Relaxed structures from a DFT study of Hf(OEt)4 adsorbed on TiN(111), with a full layer of O in the places of the next N, and H on one O in three

They can include metastable forms and reference structures, such as a clean host or a free molecule. Learned potentials proposed many of the starting structures, and made any amorphous part.

A slab (C8H27HfN63O46Ti84), relaxed in r2SCAN+rVV10 with the first 84 atoms held:
229
Lattice="13.6884 0 0 -6.8442 11.8545 0 0 0 34" pbc="T T F"
O 4.563 0 5
O 1.629 0.565 5
O 12.385 1.129 5
O 9.452 1.694 5
O 6.518 2.258 5
O 3.585 2.822 5
O 0.652 3.387 5
O -2.281 3.951 5
O 8.474 4.516 5
O 5.541 5.08 5
O 2.607 5.645 5
O -0.326 6.21 5
O -3.259 6.774 5
O 7.496 7.338 5
O 4.563 7.903 5
O 1.63 8.467 5
O -1.304 9.032 5
O -4.237 9.597 5
O 6.518 10.161 5
O 3.585 10.726 5
O 0.652 11.29 5
Ti 9.126 0 5.95
Ti 6.192 0.565 5.95
Ti 3.259 1.129 5.95
Ti 0.326 1.694 5.95
Ti 11.081 2.258 5.95
Ti 8.148 2.822 5.95
Ti 5.215 3.387 5.95
Ti 2.281 3.951 5.95
Ti -0.652 4.516 5.95
Ti 10.103 5.08 5.95
Ti 7.17 5.645 5.95
Ti 4.237 6.21 5.95
Ti 1.304 6.774 5.95
Ti -1.63 7.338 5.95
Ti -4.563 7.903 5.95
Ti 6.192 8.467 5.95
Ti 3.259 9.032 5.95
Ti 0.326 9.597 5.95
Ti -2.607 10.161 5.95
Ti -5.541 10.726 5.95
Ti 5.215 11.29 5.95
N 0 0 7.17
N 10.755 0.565 7.17
N 7.822 1.129 7.17
N 4.889 1.694 7.17
N 1.956 2.258 7.17
N -0.978 2.822 7.17
N 9.777 3.387 7.17
N 6.844 3.951 7.17
N 3.911 4.516 7.17
N 0.978 5.08 7.17
N -1.956 5.645 7.17
N 8.8 6.21 7.17
N 5.867 6.774 7.17
N 2.933 7.338 7.17
N 0 7.903 7.17
N -2.933 8.467 7.17
N 7.822 9.032 7.17
N 4.889 9.597 7.17
N 1.956 10.161 7.17
N -0.978 10.726 7.17
N -3.911 11.29 7.17
Ti 4.563 0 8.389
Ti 1.629 0.565 8.389
Ti 12.385 1.129 8.389
Ti 9.452 1.694 8.389
Ti 6.518 2.258 8.389
Ti 3.585 2.822 8.389
Ti 0.652 3.387 8.389
Ti -2.281 3.951 8.389
Ti 8.474 4.516 8.389
Ti 5.541 5.08 8.389
Ti 2.607 5.645 8.389
Ti -0.326 6.21 8.389
Ti -3.259 6.774 8.389
Ti 7.496 7.338 8.389
Ti 4.563 7.903 8.389
Ti 1.63 8.467 8.389
Ti -1.304 9.032 8.389
Ti -4.237 9.597 8.389
Ti 6.518 10.161 8.389
Ti 3.585 10.726 8.389
Ti 0.652 11.29 8.389
N 9.124 -0.001 9.618
N 6.201 0.568 9.619
N 3.261 1.124 9.613
N 0.32 1.693 9.612
N 11.085 2.256 9.615
N 8.151 2.82 9.616
N 5.22 3.384 9.608
N 2.286 3.947 9.603
N -0.655 4.509 9.611
N 10.104 5.081 9.618
N 7.176 5.644 9.613
N 4.243 6.207 9.603
N 1.302 6.776 9.607
N -1.624 7.339 9.612
N -4.561 7.898 9.614
N 6.193 8.472 9.613
N 3.267 9.037 9.614
N 0.327 9.597 9.613
N -2.606 10.162 9.617
N -5.533 10.727 9.615
N 5.216 11.287 9.614
Ti 10.757 0.568 10.839
Ti 7.84 1.127 10.847
Ti 4.893 1.69 10.843
Ti 1.95 2.258 10.836
Ti 9.777 3.381 10.84
Ti 6.849 3.947 10.842
Ti 3.918 4.513 10.825
Ti 0.975 5.069 10.805
Ti -1.952 5.643 10.838
Ti 8.8 6.204 10.845
Ti 5.871 6.777 10.839
Ti 2.945 7.342 10.81
Ti -2.932 8.461 10.832
Ti 7.831 9.033 10.835
Ti 1.963 10.158 10.842
Ti -0.971 10.738 10.841
Ti 6.846 11.846 10.837
Ti -0.976 2.823 10.86
Ti 0.008 7.902 10.856
Ti 4.89 9.599 10.859
Ti -3.899 11.29 10.857
N 3.601 2.826 12.042
N 5.541 5.072 12.043
N 2.612 5.644 12.02
N -0.333 6.21 12.045
N 1.627 8.476 12.048
N 1.64 0.552 12.068
N 12.39 1.136 12.075
N 9.436 1.683 12.08
N 6.518 2.257 12.082
N 0.641 3.384 12.057
N -2.258 3.943 12.079
N 8.488 4.528 12.074
N -3.249 6.773 12.079
N 7.517 7.328 12.065
N 4.563 7.91 12.065
N -1.292 9.025 12.066
N -4.23 9.608 12.071
N 6.509 10.152 12.071
N 3.595 10.701 12.085
N 0.651 11.292 12.086
N -2.289 11.853 12.076
Ti 3.275 1.208 13.247
Ti 0.394 1.646 13.248
Ti 2.264 3.911 13.181
Ti 7.103 5.616 13.25
Ti 4.275 6.228 13.217
Ti 1.316 6.77 13.178
Ti -4.537 7.977 13.25
Ti 6.258 8.413 13.243
Ti -2.542 10.112 13.246
Ti 6.109 0.554 13.264
Ti 11 2.224 13.257
Ti 8.158 2.903 13.259
Ti 5.224 3.402 13.268
Ti -0.601 4.59 13.252
Ti 10.186 5.031 13.255
Ti -1.639 7.336 13.314
Ti 3.186 8.959 13.267
Ti 0.328 9.616 13.31
Ti -5.618 10.697 13.256
Ti 5.231 11.365 13.259
Ti 2.339 11.782 13.257
O 0.01 0.001 14.275
O 10.76 0.555 14.277
O 4.874 1.731 14.302
O 1.961 2.275 14.267
O 9.784 3.388 14.272
O 6.839 3.953 14.269
O 3.817 4.596 14.341
O -1.927 5.647 14.275
O 5.867 6.769 14.251
O 0.02 7.891 14.269
O -2.921 8.461 14.271
O 7.832 9.024 14.27
O 1.962 10.132 14.283
O -0.968 10.73 14.278
O 7.825 1.128 14.393
O -0.974 2.823 14.369
O 1.09 5.105 14.361
O 8.807 6.205 14.384
O 2.919 7.195 14.351
O 4.894 9.581 14.383
O -3.907 11.291 14.387
H -0.975 2.8 15.333
H 8.796 6.201 15.346
H 4.887 9.583 15.347
H -3.909 11.272 15.349
H 7.835 1.131 15.355
H 0.663 7.509 15.642
H 4.191 3.093 15.83
Hf 2.596 5.456 15.971
O 1.197 7.146 16.41
H -0.523 4.683 16.508
H 5.481 7.475 16.479
O 3.768 3.5 16.603
H 3.398 8.941 16.628
H 0.252 2.226 16.662
H 4.907 1.063 16.839
H -0.459 9.239 16.795
H 2.542 1.892 17.033
O 3.874 6.372 17.073
O 1.403 4.536 17.225
C 4.771 7.418 17.313
C 0.038 4.269 17.362
H 1.164 9.643 17.366
C 3.375 2.437 17.488
H -1.284 2.553 17.52
C -0.212 2.773 17.49
C 4.048 8.744 17.485
C 0.617 7.574 17.649
C 0.276 9.047 17.581
H 4.765 9.564 17.601
C 4.549 1.523 17.764
H -0.277 6.978 17.853
H 5.373 2.077 18.216
H 5.348 7.189 18.219
H -0.349 4.768 18.261
H 4.25 0.727 18.45
H 0.233 2.386 18.409
H 3.009 2.923 18.39
H 1.357 7.357 18.421
H 3.415 8.734 18.375
H -0.148 9.376 18.532

The free adsorbate (C8H20HfO4), relaxed in r2SCAN+rVV10:
33
C8H20HfO4
Hf -0.18 -0.202 0.49
C 2.491 -2.062 -1.558
C 1.451 -2.774 -0.713
O 0.597 -1.863 -0.082
H 3.155 -2.782 -2.042
H 2.007 -1.463 -2.332
H 3.093 -1.396 -0.938
H 0.852 -3.447 -1.339
H 1.941 -3.392 0.049
C 0.474 1.341 4.066
C -0.333 0.091 3.773
O -0.366 -0.185 2.404
H 0.037 2.204 3.559
H 1.501 1.223 3.716
H 0.495 1.544 5.139
H -1.361 0.212 4.138
H 0.099 -0.768 4.301
C 0.36 2.836 -1.781
C 1.39 2.374 -0.768
O 0.954 1.239 -0.076
H 0.169 2.05 -2.514
H -0.582 3.074 -1.284
H 0.708 3.725 -2.309
H 1.596 3.174 -0.046
H 2.337 2.141 -1.271
C -2.768 -1.478 -2.031
C -3.005 -0.262 -1.156
O -1.899 0.005 -0.342
H -1.905 -1.317 -2.681
H -2.571 -2.357 -1.416
H -3.639 -1.68 -2.658
H -3.209 0.618 -1.778
H -3.886 -0.42 -0.521

A slab (C8H27HfN63O46Ti84), relaxed in rev-vdW-DF2 with the first 84 atoms held:
229
Lattice="13.7076 0 0 -6.8538 11.8711 0 0 0 34.0476" pbc="T T F"
O 4.569 0 5.007
O 1.631 0.566 5.007
O 12.402 1.131 5.007
O 9.465 1.696 5.007
O 6.527 2.261 5.007
O 3.59 2.826 5.007
O 0.653 3.392 5.007
O -2.284 3.956 5.007
O 8.486 4.522 5.007
O 5.549 5.087 5.007
O 2.611 5.653 5.007
O -0.327 6.219 5.007
O -3.264 6.784 5.007
O 7.506 7.348 5.007
O 4.569 7.914 5.007
O 1.632 8.479 5.007
O -1.306 9.045 5.007
O -4.243 9.61 5.007
O 6.527 10.175 5.007
O 3.59 10.741 5.007
O 0.653 11.306 5.007
Ti 9.139 0 5.958
Ti 6.201 0.566 5.958
Ti 3.264 1.131 5.958
Ti 0.327 1.696 5.958
Ti 11.097 2.261 5.958
Ti 8.159 2.826 5.958
Ti 5.222 3.392 5.958
Ti 2.284 3.956 5.958
Ti -0.653 4.522 5.958
Ti 10.117 5.087 5.958
Ti 7.18 5.653 5.958
Ti 4.243 6.219 5.958
Ti 1.306 6.784 5.958
Ti -1.632 7.348 5.958
Ti -4.569 7.914 5.958
Ti 6.201 8.479 5.958
Ti 3.264 9.045 5.958
Ti 0.327 9.61 5.958
Ti -2.611 10.175 5.958
Ti -5.549 10.741 5.958
Ti 5.222 11.306 5.958
N 0 0 7.18
N 10.77 0.566 7.18
N 7.833 1.131 7.18
N 4.896 1.696 7.18
N 1.959 2.261 7.18
N -0.979 2.826 7.18
N 9.791 3.392 7.18
N 6.854 3.956 7.18
N 3.917 4.522 7.18
N 0.979 5.087 7.18
N -1.959 5.653 7.18
N 8.812 6.219 7.18
N 5.875 6.784 7.18
N 2.937 7.348 7.18
N 0 7.914 7.18
N -2.937 8.479 7.18
N 7.833 9.045 7.18
N 4.896 9.61 7.18
N 1.959 10.175 7.18
N -0.979 10.741 7.18
N -3.917 11.306 7.18
Ti 4.569 0 8.401
Ti 1.631 0.566 8.401
Ti 12.402 1.131 8.401
Ti 9.465 1.696 8.401
Ti 6.527 2.261 8.401
Ti 3.59 2.826 8.401
Ti 0.653 3.392 8.401
Ti -2.284 3.956 8.401
Ti 8.486 4.522 8.401
Ti 5.549 5.087 8.401
Ti 2.611 5.653 8.401
Ti -0.327 6.219 8.401
Ti -3.264 6.784 8.401
Ti 7.506 7.348 8.401
Ti 4.569 7.914 8.401
Ti 1.632 8.479 8.401
Ti -1.306 9.045 8.401
Ti -4.243 9.61 8.401
Ti 6.527 10.175 8.401
Ti 3.59 10.741 8.401
Ti 0.653 11.306 8.401
N 9.137 0.001 9.627
N 6.208 0.566 9.628
N 3.266 1.127 9.626
N 0.325 1.697 9.628
N 11.105 2.262 9.627
N 8.162 2.822 9.627
N 5.22 3.394 9.627
N 2.289 3.956 9.627
N -0.651 4.52 9.627
N 10.117 5.088 9.627
N 7.187 5.65 9.623
N 4.246 6.214 9.627
N 1.306 6.784 9.627
N -1.626 7.35 9.628
N -4.566 7.91 9.624
N 6.2 8.48 9.624
N 3.27 9.044 9.627
N 0.328 9.604 9.626
N -2.61 10.178 9.623
N -5.542 10.741 9.625
N 5.222 11.303 9.623
Ti 4.9 1.695 10.849
Ti 9.799 3.389 10.849
Ti 6.855 3.954 10.849
Ti -1.951 5.648 10.85
Ti 5.885 6.779 10.849
Ti 2.938 7.346 10.849
Ti -2.934 8.482 10.849
Ti 7.837 9.042 10.835
Ti 1.962 10.17 10.849
Ti -0.972 10.737 10.849
Ti -6.852 11.865 10.848
Ti 10.775 0.566 10.85
Ti 7.838 1.13 10.867
Ti 1.963 2.263 10.85
Ti -0.97 2.827 10.867
Ti 3.918 4.523 10.866
Ti 0.985 5.085 10.851
Ti 8.815 6.221 10.869
Ti 0.006 7.909 10.867
Ti 4.905 9.608 10.868
Ti -3.913 11.301 10.869
N 1.645 0.56 12.074
N 12.408 1.138 12.083
N 9.456 1.691 12.082
N 6.54 2.25 12.082
N 3.595 2.83 12.088
N 0.643 3.384 12.088
N -2.276 3.951 12.088
N 8.492 4.532 12.08
N 5.543 5.082 12.082
N 2.626 5.641 12.087
N -0.321 6.23 12.088
N -3.267 6.774 12.074
N 7.516 7.341 12.07
N 4.571 7.921 12.074
N 1.631 8.475 12.088
N -1.294 9.035 12.082
N -4.237 9.616 12.07
N 6.523 10.171 12.07
N 3.603 10.729 12.081
N 0.66 11.316 12.083
N -2.293 11.865 12.08
Ti -4.549 7.958 13.231
Ti 6.238 8.439 13.231
Ti -5.594 10.73 13.233
Ti 6.127 0.536 13.269
Ti 3.282 1.187 13.29
Ti 0.384 1.627 13.27
Ti 11.025 2.233 13.265
Ti 8.178 2.903 13.268
Ti 5.284 3.34 13.262
Ti 2.208 3.924 13.27
Ti -0.636 4.603 13.269
Ti 10.165 5.044 13.289
Ti 7.122 5.629 13.277
Ti 4.277 6.294 13.269
Ti 1.375 6.729 13.267
Ti -1.715 7.333 13.273
Ti 3.206 9.027 13.293
Ti 0.344 9.683 13.264
Ti -2.558 10.133 13.275
Ti 5.237 11.366 13.278
Ti 2.35 11.818 13.265
O 10.779 0.562 14.293
O 4.903 1.694 14.297
O 1.961 2.251 14.3
O 9.799 3.387 14.298
O 6.859 3.955 14.292
O 0.986 5.085 14.299
O -1.956 5.656 14.301
O 8.811 6.219 14.345
O 5.893 6.789 14.296
O 2.953 7.345 14.3
O -2.945 8.481 14.297
O 4.908 9.61 14.347
O 1.964 10.172 14.297
O -0.973 10.735 14.293
O -3.912 11.294 14.347
O -6.844 11.853 14.297
O 7.838 1.127 14.408
O -0.973 2.821 14.408
O 3.923 4.52 14.409
O 0.004 7.91 14.408
O 7.838 9.04 14.466
H 8.723 6.525 15.349
H -4.13 11.066 15.349
H 7.84 1.123 15.38
H -0.977 2.814 15.381
H 3.931 4.512 15.382
H 0.004 7.914 15.381
H 5.213 9.532 15.35
O 8.563 7.156 16.621
H 4.091 7.267 16.613
O 5.839 9.338 16.629
O -4.598 10.614 16.631
H 1.597 1.365 16.674
H -2.531 6.466 16.68
Hf 7.84 9.043 16.656
H 3.656 0.082 17.318
H 9.056 5.286 17.317
H 3.929 9.667 17.316
C 9.22 6.341 17.599
C 4.456 7.583 17.602
C 4.812 9.061 17.587
C -4.201 11.588 17.602
C 1.662 0.868 17.654
C -3.001 6.651 17.657
H 0.661 0.503 17.932
H 5.338 6.976 17.862
H -2.837 7.704 17.934
H 3.668 7.389 18.346
H 1.981 1.61 18.402
H -2.509 6.013 18.408
H 8.741 6.511 18.577
O 7.837 9.019 18.593
H 5.16 9.393 18.579
H -4.117 11.089 18.582
C 7.792 8.888 19.989
H 7.086 8.078 20.256
H 6.373 10.497 20.323
H -4.918 8.58 20.358
H -5.628 10.992 20.446
C 7.369 10.183 20.669
H 7.329 10.047 21.76

A slab (C8H27HfN63O46Ti84), relaxed in vdW-DF2 with the first 84 atoms held:
229
Lattice="14.0279 0 0 -7.014 12.1485 0 0 0 34.8432" pbc="T T F"
O 4.676 0 5.124
O 1.669 0.579 5.124
O 12.692 1.157 5.124
O 9.686 1.736 5.124
O 6.68 2.314 5.124
O 3.674 2.892 5.124
O 0.668 3.471 5.124
O -2.338 4.049 5.124
O 8.684 4.628 5.124
O 5.678 5.206 5.124
O 2.672 5.785 5.124
O -0.334 6.364 5.124
O -3.34 6.942 5.124
O 7.682 7.52 5.124
O 4.676 8.099 5.124
O 1.67 8.677 5.124
O -1.336 9.256 5.124
O -4.342 9.835 5.124
O 6.68 10.413 5.124
O 3.674 10.992 5.124
O 0.668 11.57 5.124
Ti 9.352 0 6.098
Ti 6.346 0.579 6.098
Ti 3.34 1.157 6.098
Ti 0.334 1.736 6.098
Ti 11.356 2.314 6.098
Ti 8.35 2.892 6.098
Ti 5.344 3.471 6.098
Ti 2.338 4.049 6.098
Ti -0.668 4.628 6.098
Ti 10.354 5.206 6.098
Ti 7.348 5.785 6.098
Ti 4.342 6.364 6.098
Ti 1.336 6.942 6.098
Ti -1.67 7.52 6.098
Ti -4.676 8.099 6.098
Ti 6.346 8.677 6.098
Ti 3.34 9.256 6.098
Ti 0.334 9.835 6.098
Ti -2.672 10.413 6.098
Ti -5.678 10.992 6.098
Ti 5.344 11.57 6.098
N 0 0 7.348
N 11.022 0.579 7.348
N 8.016 1.157 7.348
N 5.01 1.736 7.348
N 2.005 2.314 7.348
N -1.002 2.892 7.348
N 10.02 3.471 7.348
N 7.014 4.049 7.348
N 4.008 4.628 7.348
N 1.002 5.206 7.348
N -2.004 5.785 7.348
N 9.018 6.364 7.348
N 6.013 6.942 7.348
N 3.006 7.52 7.348
N 0 8.099 7.348
N -3.006 8.677 7.348
N 8.016 9.256 7.348
N 5.01 9.835 7.348
N 2.005 10.413 7.348
N -1.002 10.992 7.348
N -4.008 11.57 7.348
Ti 4.676 0 8.597
Ti 1.669 0.579 8.597
Ti 12.692 1.157 8.597
Ti 9.686 1.736 8.597
Ti 6.68 2.314 8.597
Ti 3.674 2.892 8.597
Ti 0.668 3.471 8.597
Ti -2.338 4.049 8.597
Ti 8.684 4.628 8.597
Ti 5.678 5.206 8.597
Ti 2.672 5.785 8.597
Ti -0.334 6.364 8.597
Ti -3.34 6.942 8.597
Ti 7.682 7.52 8.597
Ti 4.676 8.099 8.597
Ti 1.67 8.677 8.597
Ti -1.336 9.256 8.597
Ti -4.342 9.835 8.597
Ti 6.68 10.413 8.597
Ti 3.674 10.992 8.597
Ti 0.668 11.57 8.597
N 3.342 1.152 9.85
N 7.355 5.783 9.847
N -4.673 8.094 9.848
N 6.344 8.679 9.848
N -2.672 10.417 9.847
N -5.671 10.993 9.849
N 5.343 11.566 9.847
N 9.351 0.002 9.851
N 6.353 0.579 9.852
N 0.332 1.736 9.852
N 11.365 2.315 9.851
N 8.352 2.888 9.851
N 5.341 3.474 9.851
N 2.344 4.048 9.851
N -0.667 4.625 9.851
N 10.353 5.208 9.851
N 4.345 6.359 9.852
N 1.336 6.943 9.851
N -1.665 7.522 9.853
N 3.347 9.256 9.85
N 0.335 9.828 9.85
Ti 11.027 0.58 11.095
Ti 8.021 1.156 11.127
Ti 5.013 1.734 11.095
Ti 2.011 2.317 11.095
Ti -0.992 2.894 11.127
Ti 10.027 3.469 11.096
Ti 7.015 4.046 11.095
Ti 4.008 4.63 11.127
Ti 1.008 5.204 11.096
Ti -1.997 5.779 11.095
Ti 9.021 6.369 11.133
Ti 6.025 6.938 11.097
Ti 3.005 7.518 11.094
Ti 0.004 8.093 11.127
Ti -3.004 8.682 11.097
Ti 8.02 9.254 11.076
Ti 5.02 9.832 11.131
Ti 2.008 10.408 11.095
Ti -0.994 10.988 11.095
Ti -4.007 11.565 11.132
Ti 7.015 12.141 11.096
N 1.681 0.575 12.357
N 12.698 1.163 12.365
N 9.679 1.732 12.364
N 6.691 2.304 12.364
N 3.677 2.895 12.37
N 0.66 3.464 12.37
N -2.33 4.045 12.37
N 8.69 4.637 12.364
N 5.673 5.202 12.364
N 2.685 5.776 12.369
N -0.329 6.373 12.37
N -3.341 6.935 12.358
N 7.691 7.516 12.355
N 4.677 8.104 12.357
N 1.67 8.673 12.37
N -1.327 9.248 12.365
N -4.339 9.839 12.354
N 6.678 10.408 12.354
N 3.686 10.982 12.363
N 0.674 11.578 12.364
N -2.345 12.143 12.363
Ti -4.662 8.162 13.546
Ti 6.399 8.633 13.544
Ti -5.738 10.969 13.546
Ti 6.261 0.547 13.582
Ti 3.361 1.232 13.604
Ti 0.401 1.656 13.583
Ti 11.274 2.284 13.577
Ti 8.37 2.981 13.581
Ti 5.413 3.412 13.573
Ti 2.248 4.013 13.583
Ti -0.65 4.724 13.582
Ti 10.413 5.151 13.603
Ti 7.274 5.753 13.595
Ti 4.379 6.455 13.583
Ti 1.416 6.88 13.579
Ti -1.769 7.503 13.586
Ti 3.265 9.234 13.607
Ti 0.354 9.919 13.575
Ti -2.604 10.363 13.592
Ti 5.358 11.649 13.595
Ti 2.41 12.088 13.576
O 11.029 0.576 14.602
O 5.017 1.734 14.607
O 2.006 2.304 14.61
O 10.027 3.467 14.608
O 7.018 4.047 14.603
O 1.008 5.204 14.608
O -2.002 5.789 14.61
O 6.03 6.944 14.603
O 3.021 7.518 14.61
O -3.01 8.684 14.603
O 2.009 10.411 14.607
O -0.996 10.987 14.603
O 7.017 12.132 14.604
O 8.021 1.154 14.723
O -0.995 2.888 14.722
O 4.013 4.627 14.722
O 9.016 6.362 14.663
O 0.002 8.095 14.722
O 5.019 9.838 14.659
O -4.001 11.56 14.662
O 8.018 9.254 14.787
H 8.959 6.631 15.642
H 5.286 9.753 15.638
H -4.204 11.372 15.64
H 8.023 1.151 15.693
H -0.998 2.882 15.692
H 4.021 4.622 15.693
H 0.004 8.098 15.692
H -2.528 6.773 17.017
H 4.186 7.427 17.009
O 8.84 7.386 17.021
O 5.985 9.481 17.011
O -4.78 10.892 17.023
H 1.55 1.383 17.055
Hf 8.021 9.259 17.074
H 3.611 0.113 17.723
H 4.067 9.839 17.687
H 9.435 5.55 17.755
C 1.61 0.899 18.032
C 9.573 6.608 18.004
C -2.966 6.971 17.997
C 4.542 7.742 17.992
C 4.928 9.225 17.973
C -4.397 11.894 18.001
H -2.83 8.029 18.236
H 0.616 0.531 18.304
H 5.403 7.125 18.267
H -2.433 6.375 18.744
H 3.746 7.572 18.723
H 1.918 1.644 18.772
H 9.132 6.787 18.99
O 8.007 9.251 19.039
H 5.266 9.553 18.96
H -4.321 11.412 18.98
C 7.861 9.148 20.451
H 7.108 8.381 20.676
H 6.505 10.835 20.653
H 8.813 8.81 20.881
H -5.818 11.248 20.895
C 7.449 10.486 21.077
H 7.323 10.375 22.158

A slab (C8H27HfN63O46Ti84), relaxed in rev-vdW-DF2 with the first 84 atoms held:
229
Lattice="13.7076 0 0 -6.8538 11.8711 0 0 0 34.0476" pbc="T T F"
O 4.569 0 5.007
O 1.631 0.566 5.007
O 12.402 1.131 5.007
O 9.465 1.696 5.007
O 6.527 2.261 5.007
O 3.59 2.826 5.007
O 0.653 3.392 5.007
O -2.284 3.956 5.007
O 8.486 4.522 5.007
O 5.549 5.087 5.007
O 2.611 5.653 5.007
O -0.327 6.219 5.007
O -3.264 6.784 5.007
O 7.506 7.348 5.007
O 4.569 7.914 5.007
O 1.632 8.479 5.007
O -1.306 9.045 5.007
O -4.243 9.61 5.007
O 6.527 10.175 5.007
O 3.59 10.741 5.007
O 0.653 11.306 5.007
Ti 9.139 0 5.958
Ti 6.201 0.566 5.958
Ti 3.264 1.131 5.958
Ti 0.327 1.696 5.958
Ti 11.097 2.261 5.958
Ti 8.159 2.826 5.958
Ti 5.222 3.392 5.958
Ti 2.284 3.956 5.958
Ti -0.653 4.522 5.958
Ti 10.117 5.087 5.958
Ti 7.18 5.653 5.958
Ti 4.243 6.219 5.958
Ti 1.306 6.784 5.958
Ti -1.632 7.348 5.958
Ti -4.569 7.914 5.958
Ti 6.201 8.479 5.958
Ti 3.264 9.045 5.958
Ti 0.327 9.61 5.958
Ti -2.611 10.175 5.958
Ti -5.549 10.741 5.958
Ti 5.222 11.306 5.958
N 0 0 7.18
N 10.77 0.566 7.18
N 7.833 1.131 7.18
N 4.896 1.696 7.18
N 1.959 2.261 7.18
N -0.979 2.826 7.18
N 9.791 3.392 7.18
N 6.854 3.956 7.18
N 3.917 4.522 7.18
N 0.979 5.087 7.18
N -1.959 5.653 7.18
N 8.812 6.219 7.18
N 5.875 6.784 7.18
N 2.937 7.348 7.18
N 0 7.914 7.18
N -2.937 8.479 7.18
N 7.833 9.045 7.18
N 4.896 9.61 7.18
N 1.959 10.175 7.18
N -0.979 10.741 7.18
N -3.917 11.306 7.18
Ti 4.569 0 8.401
Ti 1.631 0.566 8.401
Ti 12.402 1.131 8.401
Ti 9.465 1.696 8.401
Ti 6.527 2.261 8.401
Ti 3.59 2.826 8.401
Ti 0.653 3.392 8.401
Ti -2.284 3.956 8.401
Ti 8.486 4.522 8.401
Ti 5.549 5.087 8.401
Ti 2.611 5.653 8.401
Ti -0.327 6.219 8.401
Ti -3.264 6.784 8.401
Ti 7.506 7.348 8.401
Ti 4.569 7.914 8.401
Ti 1.632 8.479 8.401
Ti -1.306 9.045 8.401
Ti -4.243 9.61 8.401
Ti 6.527 10.175 8.401
Ti 3.59 10.741 8.401
Ti 0.653 11.306 8.401
N 9.136 0 9.631
N 6.209 0.569 9.632
N 3.266 1.125 9.626
N 0.321 1.696 9.625
N 11.1 2.259 9.629
N 8.162 2.824 9.629
N 5.227 3.389 9.622
N 2.289 3.953 9.617
N -0.656 4.515 9.624
N 10.118 5.088 9.631
N 7.186 5.652 9.626
N 4.249 6.216 9.617
N 1.304 6.786 9.62
N -1.627 7.349 9.625
N -4.567 7.909 9.627
N 6.201 8.484 9.626
N 3.271 9.049 9.627
N 0.327 9.611 9.627
N -2.61 10.177 9.63
N -5.541 10.742 9.628
N 5.223 11.303 9.628
Ti 1.954 2.26 10.849
Ti 3.923 4.52 10.841
Ti 0.977 5.077 10.823
Ti 2.949 7.351 10.828
Ti -2.936 8.473 10.848
Ti 7.842 9.045 10.85
Ti 10.771 0.568 10.854
Ti 7.849 1.129 10.864
Ti 4.9 1.693 10.857
Ti -0.978 2.826 10.874
Ti 9.792 3.387 10.856
Ti 6.859 3.952 10.857
Ti -1.955 5.65 10.853
Ti 8.813 6.213 10.861
Ti 5.879 6.787 10.853
Ti 0.007 7.913 10.869
Ti 4.897 9.612 10.873
Ti 1.965 10.173 10.857
Ti -0.972 10.752 10.855
Ti -3.905 11.306 10.871
Ti 6.856 11.864 10.851
N 2.616 5.652 12.036
N 1.642 0.553 12.081
N 12.407 1.138 12.088
N 9.449 1.686 12.094
N 6.527 2.261 12.097
N 3.605 2.83 12.056
N 0.643 3.388 12.072
N -2.261 3.948 12.095
N 8.499 4.535 12.089
N 5.549 5.08 12.058
N -0.333 6.22 12.06
N -3.254 6.782 12.093
N 7.528 7.338 12.08
N 4.57 7.921 12.08
N 1.63 8.487 12.063
N -1.294 9.038 12.08
N -4.236 9.621 12.085
N 6.518 10.167 12.084
N 3.599 10.716 12.099
N 0.652 11.309 12.101
N -2.292 11.87 12.09
Ti 2.268 3.92 13.2
Ti 4.276 6.236 13.235
Ti 1.318 6.779 13.195
Ti 6.12 0.554 13.281
Ti 3.278 1.209 13.263
Ti 0.395 1.648 13.264
Ti 11.016 2.227 13.274
Ti 8.169 2.907 13.277
Ti 5.232 3.404 13.285
Ti -0.604 4.596 13.27
Ti 10.2 5.038 13.273
Ti 7.112 5.625 13.268
Ti -1.639 7.345 13.328
Ti -4.543 7.988 13.267
Ti 6.266 8.424 13.26
Ti 3.191 8.973 13.285
Ti 0.329 9.629 13.322
Ti -2.545 10.126 13.265
Ti -5.625 10.712 13.272
Ti 5.239 11.381 13.274
Ti 2.342 11.799 13.275
O 0.01 0.001 14.3
O 10.775 0.555 14.304
O 4.88 1.732 14.328
O 1.964 2.277 14.29
O 9.798 3.392 14.299
O 6.848 3.96 14.296
O -1.93 5.653 14.302
O 5.875 6.779 14.278
O 0.02 7.901 14.297
O -2.926 8.474 14.297
O 7.841 9.037 14.296
O 1.966 10.146 14.309
O -0.971 10.745 14.304
O 7.836 1.13 14.419
O -0.973 2.826 14.394
O 3.822 4.601 14.371
O 1.086 5.113 14.386
O 8.819 6.214 14.409
O 2.923 7.21 14.376
O 4.902 9.596 14.406
O -3.912 11.307 14.411
H 7.846 1.135 15.391
H -0.973 2.8 15.368
H 8.811 6.209 15.382
H 4.903 9.604 15.38
H -3.916 11.286 15.383
H 0.647 7.528 15.677
H 4.2 3.076 15.86
Hf 2.591 5.462 16.013
O 1.194 7.167 16.455
O 3.768 3.473 16.648
H -0.556 4.744 16.561
H 5.586 7.338 16.565
H 0.114 2.245 16.808
H 3.599 8.959 16.763
H -0.365 9.368 16.829
H 4.888 1.004 16.878
H 2.508 1.857 17.005
O 3.882 6.353 17.134
O 1.384 4.533 17.26
H 1.316 9.723 17.293
C 0.004 4.335 17.428
C 4.867 7.317 17.404
C 3.337 2.39 17.501
C -0.318 2.854 17.62
C 4.255 8.699 17.611
C 0.411 9.172 17.585
H -1.407 2.689 17.665
C 0.693 7.684 17.702
H 5.044 9.462 17.719
C 4.496 1.456 17.803
H -0.222 7.135 17.982
H 5.314 1.997 18.3
H -0.349 4.892 18.319
H 5.423 7.015 18.311
H 2.942 2.866 18.405
H 4.161 0.646 18.468
H 1.465 7.469 18.454
H 3.634 8.73 18.519
H 0.12 2.478 18.557
H 0.054 9.561 18.551
